Relaxed structures from a DFT study of these cases:
- C on O's site with added F near the interface of amorphous Al2O3 on amorphous InGaZnO4
- C on O's site near the interface of amorphous Al2O3 on amorphous InGaZnO4

They can include metastable forms and reference structures, such as a clean host or a free molecule. Learned potentials proposed many of the starting structures, and made any amorphous part.

A periodic cell (Al52CGa20In20O157Zn20, charge +3, net moment 1 μB), relaxed in r2SCAN:
270
Lattice="11 0 0 0 11 0 0 0 25.6374" pbc="T T T"
O 7.509 9.443 0.233
Ga 8.271 3.688 0.323
O 0.261 9.874 0.26
In 2.5 3.859 0.437
Zn 6.906 0.229 0.63
Zn 3.526 0.479 0.656
O 5.678 7.152 0.724
Ga 5.745 5.262 1.011
In 9.362 9.051 0.996
O 5.844 3.189 1.139
In 3.533 7.438 1.073
O 8.91 5.258 1.19
In 10.893 6.093 1.161
O 1.354 7.652 1.164
O 3.846 5.238 1.389
O 3.054 2.156 1.63
Zn 10.909 2.867 1.605
O 3.314 9.766 1.617
O 9.011 2.588 1.664
O 0.402 0.954 1.752
Zn 1.429 9.561 1.845
O 0.9 4.412 2.165
O 5.832 0.29 2.373
O 8.774 10.563 2.438
O 9.547 7.557 2.526
Ga 5.806 2.129 2.556
O 6.255 5.373 2.895
Ga 10.345 0.249 3.046
Zn 8.428 5.795 3.029
O 4.12 7.515 3.108
Zn 4.291 4.739 3.27
Ga 2.75 1.977 3.401
O 0.376 9.697 3.529
In 4.213 9.751 3.492
Zn 8.814 2.827 3.555
O 4.517 2.742 3.822
O 0.828 6.636 3.781
O 7.082 2.11 3.924
Ga 0.86 4.768 4.026
Ga 10.604 7.994 3.977
In 7.298 10.76 3.999
O 9.752 4.447 4.116
O 2.945 0.358 4.212
In 5.954 7.08 4.197
Zn 2.639 7.074 4.273
O 6.018 9.146 4.272
O 1.546 2.957 4.396
O 10.05 1.306 4.547
O 2.944 5.16 4.574
O 7.914 6.575 4.928
Zn 1.584 10.21 5.04
O 2.883 8.803 5.106
Ga 5.516 2.115 5.326
O 8.581 9.895 5.436
Zn 0.269 2.422 5.719
O 6.279 3.967 5.7
O 6.351 0.596 5.795
O 10.498 8.076 5.796
In 9.289 4.781 6.12
O 0.606 4.921 6.112
O 4.978 6.849 6.086
In 2.727 4.068 6.339
In 9.669 0.283 6.448
O 4.137 2.365 6.542
C 6.949 4.587 6.476
In 8.465 8.022 6.453
O 0.753 10.741 6.721
Zn 0.382 6.707 6.844
O 9.653 2.713 6.937
In 3.864 8.37 6.898
Zn 2.822 0.957 7.149
O 1.52 2.51 7.232
O 4.111 10.422 7.333
Zn 5.505 5.763 7.544
O 9.357 6.311 7.557
In 6.383 10.747 7.644
O 1.777 7.801 7.672
O 7.016 8.711 7.8
O 4.005 4.569 7.933
Ga 0.864 9.416 8.036
O 8.453 0.348 8.133
O 6.186 2.045 8.525
Ga 4.469 2.818 8.516
In 8.215 2.428 8.561
In 0.26 3.197 8.831
O 10.217 9.17 8.811
O 4.314 8.319 9.01
O 3.438 1.273 9.113
Zn 8.422 5.668 9.21
O 6.263 5.967 9.32
Ga 3.929 10.226 9.267
O 9.312 3.957 9.445
O 2.046 9.893 9.401
O 10.938 1.238 9.478
Zn 2.383 7.543 9.593
O 5.766 10.474 9.727
In 6.412 8.201 9.763
Zn 1.688 0.693 10.044
O 1.727 3.997 10.001
In 9.474 10.943 10.099
Ga 10.114 7.98 10.284
O 4.625 3.46 10.355
O 0.608 6.958 10.407
O 8.401 7.222 10.368
Zn 6.124 1.327 10.511
Ga 4.932 5.282 10.512
O 8.116 1.521 10.559
O 3.448 6.433 10.716
Ga 2.941 3.079 11.171
O 9.865 9.429 11.439
O 2.199 1.491 11.666
In 1.203 5.348 11.668
O 3.459 9.38 11.804
In 9.154 2.778 11.898
O 5.983 8.552 11.93
Ga 4.322 7.557 11.997
O 5.589 5.989 12.114
Zn 7.684 6.356 12.147
O 5.253 1.252 12.191
O 10.932 3.701 12.244
O 8.133 4.544 12.388
O 2.904 4.323 12.49
Zn 5.011 10.373 12.467
O 10.147 1.024 12.746
Ga 0.975 1.279 13.024
Ga 9.872 9.024 13.247
O 8.369 7.827 13.303
Ga 2.33 9.114 13.302
Zn 4.367 4.944 13.503
O 3.307 7.356 13.482
O 0.593 8.289 13.451
Ga 5.945 2.046 13.669
O 7.816 2.182 13.705
O 0.556 5.647 13.661
Ga 6.75 8.493 13.833
O 1.598 10.769 13.854
O 5.894 3.845 13.988
Al 0.063 4.016 14.087
Al 7.746 4.091 14.066
O 6.259 10.238 14.067
O 1.002 2.531 14.311
Al 0.648 7.011 14.701
O 9.542 9.975 14.746
In 9.327 1.078 14.835
O 9.427 3.789 14.834
O 7.488 5.628 15.014
O 3.185 9.266 15.06
O 5.753 7.645 15.219
O 5.314 1.479 15.344
Al 3.684 7.542 15.327
O 4.162 5.729 15.353
Al 2.01 10.469 15.607
O 2.017 6.802 15.734
O 10.238 7.27 15.7
Al 6.173 10.966 15.686
O 3.089 3.438 15.802
Al 5.86 5.735 15.843
O 0.673 4.287 16.044
Al 1.43 2.541 16.067
Al 2.468 5.076 16.087
Al 8.654 6.531 16.069
O 7.805 0.362 16.221
O 2.287 1.026 16.282
Al 9.879 9.005 16.265
O 0.58 9.664 16.341
Al 4.611 2.795 16.395
O 8.185 8.277 16.36
O 10.557 1.89 16.463
Al 9.824 3.586 16.671
O 5.776 4.125 16.745
O 5.546 9.773 16.801
Al 6.531 8.251 16.952
O 8.09 2.82 17.246
O 8.929 5.154 17.185
O 3.972 7.688 17.296
O 6.662 6.42 17.367
Al 7.289 4.328 17.628
O 2.79 10.209 17.701
Al 7.892 1.171 17.788
O 4.324 1.974 17.913
O 2.527 5.226 17.854
Al 4.225 9.325 17.871
O 1.554 2.594 18.043
Al 1.07 9.614 18.044
Al 2.67 1.088 18.125
Al 2.741 6.893 18.335
O 10.151 9.108 18.384
O 10.335 3.524 18.489
Al 10.896 1.792 18.627
Al 1.164 4.313 18.642
O 1.383 7.981 18.567
O 6.484 0.547 18.657
O 9.33 0.812 18.737
O 6.74 8.519 18.73
O 0.877 0.204 18.814
O 0.129 5.763 18.865
Al 9.465 5.067 19.189
Al 7.207 6.801 19.156
Al 10.707 7.45 19.233
O 7.466 4.769 19.329
O 8.953 6.864 19.302
Al 5.127 1.544 19.466
Al 9.477 10.283 19.602
O 4.558 9.361 19.657
Al 6.384 9.989 19.803
O 3.355 0.927 19.874
O 3.454 6.748 19.948
O 1.867 4.242 20.348
O 0.44 1.904 20.433
O 5.954 6.409 20.367
O 5.993 2.825 20.456
O 8.006 10.168 20.504
Al 0.967 0.188 20.697
Al 6.157 4.64 20.783
Al 4.838 7.777 20.751
O 5.576 0.375 20.89
O 9.763 4.729 20.916
O 2.093 9.771 20.855
Al 3.765 10.518 20.93
O 0.107 7.494 20.971
O 10.46 10.304 21.03
Al 2.939 5.479 21.057
Al 1.276 2.992 21.468
O 6.186 8.797 21.494
O 4.373 4.592 21.653
Al 6.595 1.675 21.814
Al 0.035 5.798 21.78
Al 1.668 8.167 21.756
O 3.596 8.184 22.031
Al 7.598 9.618 22.133
O 1.794 6.262 22.154
O 8.269 2.335 22.252
O 7.197 4.846 22.296
Al 8.89 4.181 22.371
O 0.967 0.455 22.522
O 2.666 2.451 22.509
O 0.363 3.929 22.625
Al 10.605 10.208 22.837
O 3.856 10.926 22.751
Al 4.124 3.366 22.906
O 6.993 0.096 23.029
O 9.06 9.063 22.99
O 5.597 2.397 23.127
O 9.777 5.922 23.082
Al 2.445 0.834 23.29
O 0.763 8.836 23.277
Al 6.589 5.738 23.695
O 5.029 6.417 23.718
Al 9.262 7.442 23.748
Al 4.116 7.868 23.652
Al 5.338 10.79 23.723
Al 8.683 1.682 23.863
O 9.988 0.501 24.199
O 9.289 3.517 24.248
O 7.572 7.145 24.216
Al 0.065 3.914 24.319
O 5.307 9.097 24.28
O 4.042 3.464 24.686
O 2.797 7.98 24.795
O 2.126 0.503 24.957
Al 5.686 2.598 24.994
Al 1.016 8.349 25.006
O 6.708 4.592 25.092
O 5.172 0.775 25.224
O 7.483 1.921 25.181
O 0.963 5.128 25.21
O 10.247 7.62 25.228
Al 6.505 8.174 25.204
O 0.578 2.558 25.349
Al 0.423 0.708 25.487

A periodic cell (Al52CGa20In20O157Zn20, charge +3, net moment 1 μB), relaxed in r2SCAN:
270
Lattice="11 0 0 0 11 0 0 0 25.6374" pbc="T T T"
O 7.49 9.384 0.259
O 0.279 9.835 0.326
Ga 8.213 3.651 0.373
In 2.452 3.792 0.432
Zn 6.827 0.153 0.676
Zn 3.462 0.457 0.694
O 5.679 7.113 0.799
Ga 5.635 5.163 0.985
In 10.882 6.071 0.978
In 3.506 7.416 1.037
In 9.355 9.035 1.031
O 5.747 3.1 1.149
O 8.903 5.275 1.108
O 1.368 7.578 1.159
O 3.749 5.217 1.364
O 3.216 9.753 1.649
O 2.959 2.128 1.696
Zn 10.829 2.808 1.673
O 0.314 0.901 1.822
O 8.924 2.691 1.814
Zn 1.352 9.409 1.994
O 0.876 4.433 2.076
O 5.756 0.251 2.385
O 9.777 7.502 2.455
O 8.757 10.48 2.506
Ga 5.771 2.081 2.608
O 6.074 5.21 2.852
Zn 8.604 5.733 2.922
O 4.048 7.57 3.063
Ga 10.32 0.164 3.167
Zn 4.22 4.621 3.263
Ga 2.695 1.954 3.485
In 4.237 9.832 3.472
Zn 8.833 2.821 3.749
O 0.316 9.576 3.71
In 5.974 7.113 3.763
O 4.481 2.675 3.888
Ga 0.893 4.731 3.886
O 7.058 2.011 3.954
In 7.365 10.772 4.146
O 2.854 0.303 4.231
O 9.963 4.502 4.209
Ga 10.327 7.942 4.165
O 6.041 9.15 4.195
O 0.83 6.637 4.273
Zn 2.717 7.085 4.319
O 7.936 6.765 4.37
O 9.887 1.279 4.544
O 1.454 2.963 4.475
O 2.906 5.133 4.587
Zn 1.633 10.129 5.165
O 3.039 8.764 5.25
O 8.665 9.542 5.349
Ga 5.606 2.155 5.439
O 7.536 4.176 5.452
Zn 0.051 2.061 5.812
O 6.294 0.512 5.895
C 6.502 3.994 5.999
O 10.1 7.456 5.967
O 5.574 7.08 6.112
In 9.624 5.111 6.189
In 7.73 7.751 6.22
In 2.608 3.908 6.306
Zn 0.908 6.877 6.395
O 4.121 2.36 6.579
O 0.659 10.27 6.799
O 0.749 4.999 6.931
O 9.714 3.094 7.004
In 4.164 8.409 6.985
O 1.438 2.248 7.142
In 9.541 10.027 7.137
Zn 5.739 5.548 7.335
Zn 2.918 0.949 7.356
O 8.196 5.998 7.356
O 4.102 10.449 7.633
O 2.115 7.622 7.721
O 3.958 4.733 7.799
O 7.27 8.987 7.889
In 6.293 10.959 7.899
Ga 1.18 9.174 8.228
O 8.504 0.306 8.381
O 6.281 2.181 8.402
Ga 4.564 3.019 8.402
In 8.4 2.401 8.517
In 0.279 3.459 8.605
O 10.423 8.888 8.723
O 4.639 8.301 9.065
O 3.3 1.865 9.197
Zn 8.268 5.564 9.241
O 6.273 5.947 9.241
Zn 2.238 6.214 9.171
O 10.79 1.531 9.499
O 2.087 10.108 9.477
O 9.34 4.018 9.585
In 6.624 8.156 9.725
Ga 3.93 9.924 9.695
Zn 1.575 0.922 9.817
O 1.778 4.282 9.823
O 5.631 10.73 9.957
O 4.843 3.542 10.293
Ga 10.162 7.92 10.288
O 0.577 6.793 10.38
O 8.446 7.176 10.373
Zn 6.023 1.689 10.539
Ga 5.043 5.348 10.496
In 9.512 0.256 10.562
O 8.005 1.747 10.605
O 3.526 6.435 10.601
Ga 3.023 3.078 10.872
O 9.891 9.411 11.394
O 2.119 1.607 11.513
In 9.225 3.078 11.672
O 3.588 9.449 11.656
In 1.267 5.361 11.761
Ga 4.361 7.596 11.871
O 6.067 8.578 11.904
O 5.624 6.056 12.116
O 5.205 1.372 12.248
Zn 7.691 6.445 12.181
O 0.022 3.73 12.302
O 2.991 4.263 12.316
Zn 5.263 10.462 12.275
O 8.178 4.66 12.435
O 10.136 1.086 12.492
Ga 0.973 1.37 12.886
Ga 9.909 9.046 13.226
Ga 2.382 9.172 13.186
O 8.403 7.882 13.327
Zn 4.379 4.913 13.417
O 3.321 7.451 13.364
O 0.628 8.319 13.413
Ga 5.969 2.096 13.703
O 7.839 2.235 13.721
O 0.62 5.662 13.728
O 1.611 10.821 13.7
Ga 6.764 8.541 13.821
O 5.926 3.906 14.001
O 6.321 10.294 14.039
Al 0.075 4.035 14.143
Al 7.779 4.117 14.071
O 0.858 2.438 14.335
Al 0.671 7.081 14.704
O 9.585 10.069 14.689
In 9.328 1.165 14.808
O 9.435 3.819 14.863
O 7.513 5.668 15.006
O 3.176 9.315 14.983
O 5.746 7.674 15.179
O 4.155 5.759 15.254
Al 3.698 7.589 15.255
O 5.343 1.517 15.369
Al 1.986 10.529 15.464
O 3.086 3.451 15.748
O 2.048 6.85 15.715
O 10.248 7.34 15.688
Al 6.203 10.998 15.669
Al 5.856 5.752 15.773
O 0.694 4.294 16.008
Al 2.479 5.101 16.045
Al 1.427 2.546 16.064
Al 8.662 6.585 16.057
O 7.833 0.396 16.217
O 2.289 1.031 16.246
Al 9.873 9.086 16.239
O 8.176 8.335 16.313
O 0.602 9.715 16.268
Al 4.606 2.827 16.386
O 10.538 1.913 16.506
Al 9.804 3.609 16.686
O 5.753 4.174 16.728
O 5.557 9.799 16.767
Al 6.525 8.27 16.922
O 8.947 5.201 17.176
O 8.072 2.874 17.251
O 6.676 6.44 17.329
O 3.991 7.715 17.261
Al 7.271 4.398 17.604
O 2.829 10.252 17.718
Al 7.884 1.213 17.78
O 2.525 5.241 17.819
O 4.318 2.022 17.91
Al 4.246 9.348 17.853
O 1.564 2.614 18.012
Al 1.112 9.663 17.965
Al 2.681 1.107 18.109
Al 2.746 6.915 18.288
O 10.144 9.164 18.302
O 10.352 3.568 18.478
O 1.389 8.022 18.485
O 6.474 0.576 18.641
Al 10.89 1.808 18.583
Al 1.172 4.328 18.644
O 9.313 0.848 18.736
O 6.716 8.534 18.706
O 0.877 0.218 18.775
O 0.157 5.812 18.863
Al 9.474 5.122 19.137
Al 7.204 6.825 19.14
Al 10.714 7.518 19.139
O 8.96 6.92 19.242
O 7.476 4.818 19.31
Al 5.13 1.585 19.46
Al 9.469 10.307 19.575
O 4.554 9.379 19.651
Al 6.373 10.011 19.786
O 3.355 0.975 19.869
O 3.436 6.747 19.915
O 0.426 1.903 20.375
O 1.831 4.221 20.365
O 5.959 6.424 20.368
O 6.007 2.85 20.466
O 7.997 10.159 20.481
Al 0.961 0.2 20.662
Al 4.821 7.783 20.731
Al 6.198 4.659 20.799
O 2.112 9.798 20.845
O 5.572 0.399 20.877
O 9.777 4.815 20.863
O 0.09 7.645 20.885
Al 3.772 10.57 20.91
Al 2.905 5.48 21.038
O 10.449 10.329 21.004
Al 1.176 2.98 21.479
O 6.159 8.81 21.491
Al 10.933 6.004 21.644
O 4.349 4.62 21.674
Al 1.668 8.217 21.735
Al 6.591 1.685 21.834
O 3.576 8.118 22.029
O 1.69 6.261 22.077
Al 7.579 9.626 22.118
O 8.281 2.301 22.283
Al 9.033 4.115 22.349
O 7.268 4.818 22.297
O 0.952 0.48 22.488
O 2.588 2.509 22.55
O 0.019 3.619 22.628
O 3.834 10.942 22.74
Al 10.592 10.237 22.817
Al 4.094 3.377 22.916
O 6.957 0.084 23.029
O 9.807 5.971 23.033
O 9.043 9.067 22.967
O 5.571 2.399 23.133
Al 2.413 0.851 23.293
O 0.764 8.872 23.261
Al 4.124 7.829 23.645
Al 6.627 5.678 23.708
Al 9.247 7.456 23.737
Al 5.307 10.754 23.727
O 5.071 6.399 23.781
Al 8.663 1.66 23.913
O 9.983 0.473 24.228
O 7.586 7.099 24.244
Al 0.007 3.778 24.342
O 5.301 9.059 24.287
O 9.224 3.485 24.36
O 4.01 3.427 24.7
O 2.785 7.967 24.765
O 2.091 0.491 24.955
Al 5.644 2.531 25.011
Al 1.02 8.386 24.996
O 6.662 4.532 25.116
O 0.957 5.038 25.092
O 5.112 0.725 25.226
O 7.449 1.849 25.233
O 10.259 7.643 25.19
Al 6.488 8.109 25.221
O 0.534 2.498 25.442
Al 0.405 0.653 25.56

A periodic cell (Al52CGa20In20O157Zn20, charge +4), relaxed in r2SCAN:
270
Lattice="11 0 0 0 11 0 0 0 25.6374" pbc="T T T"
Ga 8.308 3.684 0.177
O 7.561 9.491 0.311
O 0.366 9.876 0.288
In 2.505 3.846 0.379
Zn 3.525 0.522 0.665
O 5.726 7.157 0.725
Zn 6.974 0.295 0.78
Ga 5.664 5.231 0.922
O 8.945 5.3 0.968
In 10.945 6.117 0.992
In 9.456 9.076 0.989
In 3.596 7.476 1.083
O 5.809 3.19 1.155
O 1.445 7.649 1.184
O 3.784 5.262 1.342
Zn 10.911 2.84 1.537
O 2.991 2.179 1.625
O 0.337 0.94 1.732
O 8.958 2.713 1.683
O 3.434 9.821 1.678
Zn 1.529 9.535 1.897
O 0.871 4.464 2.08
O 9.824 7.481 2.388
Zn 8.29 5.912 2.586
O 6.469 0.648 2.662
Ga 6.075 2.409 2.723
O 8.97 10.271 2.686
O 6.118 5.32 2.792
Ga 10.461 0.196 3.147
O 4.165 7.534 3.131
Zn 4.256 4.727 3.23
Ga 2.841 1.965 3.41
Zn 9.203 2.991 3.532
In 4.325 9.74 3.58
O 0.524 9.627 3.656
O 4.597 2.7 3.853
Ga 1.089 4.754 3.877
Ga 10.638 7.939 3.963
O 7.314 3.189 4.139
In 6.037 7.049 4.121
O 6.201 9.114 4.121
O 3.027 0.33 4.181
O 0.989 6.645 4.224
O 8.03 6.512 4.336
In 7.583 10.631 4.285
O 9.949 1.375 4.438
O 1.62 2.954 4.378
O 10.278 4.306 4.527
Zn 2.888 7.08 4.49
O 2.968 5.112 4.616
Zn 1.76 10.202 5.133
C 6.809 3.361 5.342
O 3.147 8.843 5.26
Ga 5.329 2.061 5.56
Zn 0.024 2.598 5.584
O 6.239 0.492 5.747
O 10.182 7.584 5.736
In 9.135 5.494 5.781
O 8.896 10.114 5.873
O 5.138 6.836 6.041
O 7.337 4.147 6.155
In 2.578 3.943 6.388
Zn 0.793 6.721 6.444
O 3.904 2.234 6.622
O 0.907 10.548 6.825
O 0.71 4.91 6.95
In 4.226 8.442 7.033
In 9.952 0.442 7.134
O 1.3 2.32 7.085
O 9.566 2.539 7.065
In 8.676 8.411 7.068
Zn 2.639 0.855 7.389
Zn 5.599 5.705 7.474
O 8.445 6.355 7.483
O 1.993 7.714 7.615
O 4.048 10.438 7.695
O 4.045 4.578 7.801
O 6.747 8.83 7.831
In 6.222 10.906 7.844
Ga 1.007 9.221 8.12
O 6.087 2.04 8.391
O 8.3 0.237 8.493
Ga 4.402 2.872 8.473
In 8.112 2.45 8.59
In 0.17 3.425 8.561
O 10.246 8.813 8.56
O 10.727 1.165 9.212
O 3.184 1.661 9.226
O 4.351 8.158 9.16
Zn 8.252 5.595 9.25
O 6.213 5.883 9.3
Zn 2.295 6.91 9.358
O 9.249 3.973 9.519
O 1.93 9.93 9.52
Ga 3.8 9.895 9.72
In 6.417 8.196 9.823
Zn 1.461 0.773 9.909
O 1.63 4.008 9.927
O 5.577 10.546 9.991
Ga 10.098 7.926 10.24
O 4.718 3.412 10.332
O 8.345 7.235 10.348
O 0.543 6.829 10.364
In 9.342 0.21 10.51
Ga 4.946 5.219 10.535
Zn 5.898 1.519 10.581
O 7.867 1.767 10.646
O 3.392 6.29 10.737
Ga 2.892 2.951 10.939
O 9.864 9.395 11.353
O 2.052 1.441 11.566
In 1.225 5.256 11.68
O 3.507 9.386 11.689
In 9.101 3.009 11.781
Ga 4.303 7.491 11.969
O 5.98 8.497 11.993
O 5.546 5.967 12.123
Zn 7.619 6.446 12.169
O 5.143 1.276 12.312
O 10.915 3.691 12.306
O 10.07 1.03 12.386
O 2.915 4.132 12.381
Zn 5.14 10.37 12.392
O 8.115 4.67 12.454
Ga 0.872 1.28 12.916
Ga 9.877 9.034 13.196
Ga 2.316 9.14 13.217
O 8.369 7.875 13.31
O 3.251 7.419 13.428
O 0.578 8.281 13.389
Zn 4.291 4.785 13.488
Ga 5.964 2.04 13.718
O 7.846 2.217 13.721
O 0.635 5.612 13.679
O 1.523 10.766 13.759
Ga 6.758 8.515 13.897
O 5.896 3.845 14.012
Al 0.027 4.016 14.133
Al 7.728 4.13 14.101
O 6.301 10.268 14.087
O 0.744 2.38 14.343
Al 0.646 7.026 14.662
O 9.566 10.055 14.672
In 9.304 1.146 14.876
O 9.389 3.842 14.884
O 7.455 5.67 15.029
O 3.156 9.307 14.999
O 5.716 7.666 15.23
O 4.125 5.742 15.275
Al 3.651 7.575 15.292
O 5.341 1.5 15.399
Al 1.958 10.496 15.512
O 10.221 7.305 15.643
O 3.058 3.432 15.732
O 1.999 6.833 15.721
Al 6.186 10.983 15.715
Al 5.814 5.772 15.83
O 0.669 4.274 15.998
Al 2.446 5.089 16.043
Al 1.388 2.527 16.061
Al 8.649 6.557 16.056
Al 9.864 9.046 16.21
O 7.823 0.372 16.256
O 2.255 1.018 16.253
O 8.165 8.315 16.311
O 0.564 9.689 16.303
Al 4.584 2.822 16.392
O 10.506 1.91 16.533
Al 9.78 3.613 16.709
O 5.726 4.174 16.754
O 5.545 9.786 16.812
Al 6.526 8.268 16.963
O 8.922 5.198 17.197
O 8.048 2.868 17.266
O 3.96 7.707 17.273
O 6.652 6.444 17.374
Al 7.253 4.394 17.627
O 2.789 10.227 17.716
Al 7.883 1.212 17.812
O 2.518 5.236 17.811
O 4.286 2.001 17.908
Al 4.215 9.339 17.872
O 1.546 2.605 18.017
Al 1.065 9.631 18.008
Al 2.653 1.084 18.112
Al 2.736 6.901 18.313
O 10.152 9.131 18.363
O 10.333 3.554 18.499
O 1.382 7.999 18.542
Al 10.884 1.811 18.618
Al 1.178 4.324 18.642
O 6.466 0.577 18.662
O 6.764 8.545 18.734
O 0.87 0.217 18.796
O 9.313 0.849 18.767
O 0.146 5.775 18.892
Al 9.47 5.089 19.208
Al 7.224 6.829 19.166
Al 10.72 7.473 19.232
O 7.459 4.808 19.334
O 8.967 6.886 19.314
Al 5.101 1.568 19.451
Al 9.491 10.301 19.59
O 4.581 9.384 19.658
Al 6.399 10.018 19.802
O 3.368 0.931 19.881
O 3.469 6.763 19.925
O 1.929 4.237 20.319
O 0.468 1.917 20.416
O 5.966 2.868 20.429
O 5.97 6.449 20.382
O 8.022 10.185 20.502
Al 0.988 0.2 20.68
Al 4.848 7.805 20.742
Al 6.163 4.682 20.779
O 5.608 0.406 20.915
O 9.754 4.726 20.929
O 2.117 9.786 20.857
Al 3.785 10.525 20.946
Al 2.967 5.492 21.046
O 0.126 7.517 20.967
O 10.482 10.316 21.014
Al 1.327 2.995 21.44
O 6.196 8.833 21.507
Al 6.581 1.744 21.746
O 4.399 4.612 21.669
Al 1.696 8.171 21.742
Al 0.053 5.803 21.769
O 3.626 8.201 22.029
O 1.818 6.278 22.129
Al 7.636 9.607 22.12
O 8.251 2.304 22.229
O 7.204 4.845 22.293
Al 8.886 4.142 22.377
O 0.988 0.469 22.515
O 2.706 2.445 22.492
O 0.426 3.948 22.58
Al 10.644 10.197 22.81
O 3.904 10.927 22.78
Al 4.155 3.36 22.899
O 9.097 9.052 22.959
O 7.123 0.103 23.107
O 5.603 2.335 23.135
O 9.826 5.949 23.076
Al 2.473 0.833 23.279
O 0.822 8.861 23.265
Al 4.179 7.918 23.647
Al 6.618 5.765 23.688
O 5.061 6.448 23.731
Al 9.304 7.451 23.731
Al 8.507 1.389 23.76
Al 5.397 10.833 23.758
O 9.974 0.426 24.186
O 9.3 3.587 24.176
O 7.618 7.16 24.242
Al 0.066 3.899 24.253
O 5.392 9.129 24.281
O 4.075 3.451 24.68
O 2.872 8.057 24.806
O 2.15 0.533 24.952
Al 5.708 2.587 25.02
O 6.681 4.563 25.049
Al 1.098 8.403 24.989
O 1.013 5.1 25.122
O 7.52 1.924 25.174
O 10.325 7.671 25.184
Al 6.57 8.213 25.235
O 5.234 0.763 25.306
O 0.546 2.544 25.315
Al 0.431 0.693 25.465
